Relaxed surfaces of NiMn2HgO6 (Cmcm)

Miller indices refer to the conventional cell with roughly a = 8.7 Å, b = 5.0 Å, c = 10.6 Å. A slab's termination, or an adsorbate's site, needn't be the most stable one. Unless it was free, the lattice is the bulk crystal's, which may come from another functional.

A (001) slab (4 Hg, 8 Mn, 4 Ni and 24 O atoms, net moment 4 μB), relaxed in r2SCAN+U:
40
Lattice="5.0635 0 0 0 8.5782 0 0 0 25.4303" pbc="T T F"
Hg 4.05 4.289 7.057
O 3.243 0 8.904
O 3.459 2.793 8.941
O 0.695 4.289 8.909
O 3.459 5.785 8.941
O 0.856 1.416 8.985
O 0.856 7.162 8.985
Ni 5.056 0 9.888
Mn 2.528 1.405 9.887
Mn 0.014 2.843 9.924
Ni 2.55 4.289 9.934
Mn 0.014 5.736 9.924
Mn 2.528 7.173 9.887
O 4.203 1.376 10.883
O 1.622 2.8 10.933
O 1.622 5.779 10.933
O 4.203 7.203 10.883
O 1.85 0 10.964
O 4.381 4.289 10.974
Hg 3.447 0 12.735
Hg 0.915 4.289 12.695
O 1.85 0 14.457
O 4.154 1.49 14.498
O 1.672 2.914 14.547
O 4.381 4.289 14.466
O 1.672 5.665 14.547
O 4.154 7.089 14.498
Ni 0.019 0 15.496
Mn 2.545 1.447 15.507
Mn 5.059 2.884 15.543
Ni 2.524 4.289 15.543
Mn 5.059 5.694 15.543
Mn 2.545 7.132 15.507
O 3.388 2.873 16.445
O 3.388 5.705 16.445
O 3.227 0 16.522
O 0.927 1.496 16.49
O 0.711 4.289 16.526
O 0.927 7.082 16.49
Hg 1.518 0 18.373

A (001) slab (4 Hg, 8 Mn, 4 Ni and 24 O atoms), relaxed in r2SCAN+U with the first 14 atoms held:
40
Lattice="5.0635 0 0 0 8.5782 0 0 0 23.6782" pbc="T T F"
Hg 1.607 0 10.963
Hg 4.138 4.289 10.963
O 3.218 0 12.715
O 0.928 1.481 12.744
O 3.46 2.808 12.744
O 0.687 4.289 12.715
O 3.46 5.77 12.744
O 0.928 7.097 12.744
Ni 0 0 13.751
Mn 2.532 1.447 13.751
Mn 0 2.842 13.751
Ni 2.532 4.289 13.751
Mn 0 5.736 13.751
Mn 2.532 7.132 13.751
O 1.76 0 7.163
O 4.292 4.289 7.163
O 4.15 1.42 7.25
O 1.619 2.869 7.25
O 1.619 5.71 7.25
O 4.15 7.158 7.25
Ni 5.008 0 8.147
Mn 2.467 1.415 8.129
Mn 4.998 2.874 8.129
Ni 2.476 4.289 8.147
Mn 4.998 5.704 8.129
Mn 2.467 7.163 8.129
O 0.792 1.388 9.127
O 3.324 2.901 9.127
O 3.324 5.677 9.127
O 0.792 7.19 9.127
O 3.148 0 9.222
O 0.616 4.289 9.222
O 1.839 0 14.775
O 4.137 1.491 14.75
O 1.605 2.798 14.75
O 4.371 4.289 14.775
O 1.605 5.78 14.75
O 4.137 7.088 14.75
Hg 3.461 0 16.608
Hg 0.929 4.289 16.608

A (113) slab (16 Hg, 32 Mn, 16 Ni and 96 O atoms), relaxed in r2SCAN+U with the first 58 atoms held:
160
Lattice="9.9612 0 0 -2.2395 17.1888 0 0 0 25.5946" pbc="T T F"
Mn 2.615 16.387 10.906
Mn 7.596 16.387 10.906
O -1.469 14.706 10.979
O 3.512 14.706 10.979
O 0.938 9.114 11.14
O 5.918 9.114 11.14
Hg 3.223 3.159 11.193
Hg 8.204 3.159 11.193
Ni 0 7.233 11.383
Ni 4.981 7.233 11.383
O 4.043 5.352 11.626
O 9.023 5.352 11.626
Hg 1.757 11.307 11.573
Hg 6.738 11.307 11.573
O -0.771 16.949 11.787
O 4.21 16.949 11.787
Mn 0.126 15.268 11.86
Mn 5.107 15.268 11.86
O 0.827 13.48 12.062
O 5.807 13.48 12.062
O 3.233 7.85 12.179
O 8.214 7.85 12.179
Mn 2.448 6.134 12.32
Mn 7.428 6.134 12.32
O 1.603 4.443 12.439
O 6.584 4.443 12.439
O 1.771 16.002 12.556
O 6.751 16.002 12.556
Ni 2.574 14.168 12.797
Ni 7.554 14.168 12.797
O -1.603 12.334 13.038
O 3.377 12.334 13.038
O 0.803 6.705 13.156
O 5.784 6.705 13.156
Mn -0.041 5.014 13.274
Mn 4.939 5.014 13.274
O 4.154 3.297 13.415
O 9.134 3.297 13.415
O -0.66 14.857 13.533
O 4.321 14.857 13.533
Mn 0.041 13.069 13.735
Mn 5.022 13.069 13.735
O 0.938 11.387 13.807
O 5.918 11.387 13.807
O 3.345 5.796 13.969
O 8.325 5.796 13.969
Hg -1.59 17.03 14.021
Hg 3.391 17.03 14.021
Ni 2.407 3.915 14.212
Ni 7.387 3.915 14.212
Hg -0.817 7.988 14.402
Hg 4.164 7.988 14.402
O 1.469 2.034 14.454
O 6.449 2.034 14.454
O 1.636 13.631 14.616
O 6.617 13.631 14.616
Mn 2.533 11.949 14.689
Mn 7.513 11.949 14.689
O 7.737 4.309 7.298
O 5.789 2.016 7.386
O 0.681 2.137 7.395
Ni -0.257 3.925 7.504
O 5.069 13.59 7.542
O 0.182 13.548 7.58
O 1.576 4.49 7.712
O -0.8 9.933 7.848
O 4.233 9.948 7.832
O 2.859 12.008 7.762
O 7.868 12.075 7.847
Mn -0.296 11.853 7.914
Mn 4.666 11.887 7.907
O 3.189 1.073 8.101
Mn 7.326 2.475 8.098
O 8.224 0.901 8.16
Mn 2.306 2.691 8.19
Hg 1.722 6.457 8.217
Hg -0.831 15.069 8.302
Hg 4.095 15.13 8.279
Ni 2.541 10.405 8.458
Ni 7.468 10.468 8.485
O 1.669 8.531 8.741
O 6.666 8.73 8.788
Mn 4.813 1.556 8.904
Hg 7.25 5.51 8.853
Mn -0.119 1.426 8.965
O 3.915 3.21 8.982
O 8.968 3.075 9.093
O -1.589 16.821 9.158
O 3.356 16.861 9.163
O 0.958 11.035 9.26
O 5.906 11.126 9.317
Mn 0.009 9.387 9.452
Mn 5.016 9.417 9.462
O -0.858 7.728 9.626
O 1.5 2.175 9.741
O 6.499 2.192 9.702
O 4.136 7.757 9.653
Ni 2.394 0.337 9.976
Ni 7.349 0.321 9.999
O 0.994 15.72 10.231
O 5.973 15.714 10.233
O 3.349 10.028 10.271
O 8.387 10.03 10.309
Mn 7.519 8.38 10.431
O 6.744 6.582 10.532
Mn 2.547 8.335 10.491
O 4.133 1.056 10.634
O 1.767 6.609 10.642
O 9.129 1.008 10.669
O 3.239 10.14 14.925
O 0.64 4.538 14.953
O 8.235 10.092 14.961
Mn -0.14 2.812 15.104
O 5.624 4.565 15.063
Mn 4.849 2.768 15.164
O 3.981 1.118 15.285
O 9.019 1.12 15.324
O -0.827 12.617 15.364
O 4.155 12.622 15.361
Ni 0.012 10.81 15.619
Ni 5.019 10.827 15.596
O 8.232 3.391 15.942
O 0.907 8.972 15.854
O 5.869 8.956 15.892
O 3.265 3.42 15.968
Mn 7.352 1.731 16.133
Mn 2.398 1.761 16.142
O 6.462 0.022 16.278
O 1.449 0.113 16.335
O 1.757 11.516 16.436
O 6.773 11.476 16.431
O 3.4 8.073 16.502
O 8.453 7.938 16.613
Mn 2.526 9.722 16.63
Hg 5.119 5.639 16.742
Mn 7.555 9.592 16.69
O 5.702 2.418 16.807
O 0.738 2.617 16.853
Ni 4.9 0.68 17.109
Ni 9.827 0.743 17.136
Hg 6.034 13.206 17.315
Hg 0.998 13.267 17.293
Hg 0.686 4.69 17.378
Mn 0.101 8.457 17.405
O 4.144 10.247 17.435
Mn 5.042 8.673 17.497
O -0.782 10.075 17.493
O 3.206 1.214 17.747
O 2.26 16.261 17.747
Mn 5.463 16.45 17.687
Mn 0.463 16.484 17.681
O 8.135 1.2 17.762
O 7.27 16.329 17.832
O 0.832 6.657 17.882
O -0.015 14.789 18.015
Ni 2.665 7.222 18.09
O 5.06 14.746 18.053
O 1.726 9.011 18.199
O 6.578 9.132 18.209
O 4.632 6.84 18.296
